Relaxed surfaces of MgSnNa2S4 (P2/m)

Miller indices refer to the conventional cell with roughly a = 6.4 Å, b = 3.7 Å, c = 7.0 Å, beta = 108.0°. A slab's termination, or an adsorbate's site, needn't be the most stable one. Unless it was free, the lattice is the bulk crystal's, which may come from another functional.

A (111) slab (4 Mg, 8 Na, 16 S and 4 Sn atoms), relaxed in r2SCAN+rVV10:
32
Lattice="7.4826 0 0 0.0768 7.8521 0 0 0 23.1888" pbc="T T F"
S 5.765 5.25 7.205
S 1.961 5.418 7.414
Na 3.815 7.544 7.394
S 1.828 1.958 7.485
Na 0.108 7.545 7.454
S 5.636 1.825 7.658
Sn 0.133 3.743 7.746
Mg 3.785 3.673 7.736
Na 5.668 5.74 10.146
Mg 1.897 1.794 10.238
Sn 5.619 1.761 10.203
S 3.834 3.549 10.235
S 0.037 3.616 10.234
Na 1.952 5.74 10.162
S 7.456 0.056 10.314
S 3.819 7.85 10.321
S 1.924 1.734 12.875
S 5.638 1.791 12.868
Sn 3.761 0.028 12.986
Na 3.789 3.902 13.042
Na 7.504 3.901 13.027
S 1.937 6.025 12.954
S 5.622 6.093 12.954
Mg 0.077 7.847 12.951
Sn 1.841 5.898 15.443
Mg 5.671 5.969 15.453
S 3.821 7.816 15.531
Na 1.866 2.097 15.735
S 0.146 7.683 15.704
Na 5.641 2.098 15.794
S 7.495 4.224 15.774
S 3.692 4.391 15.984
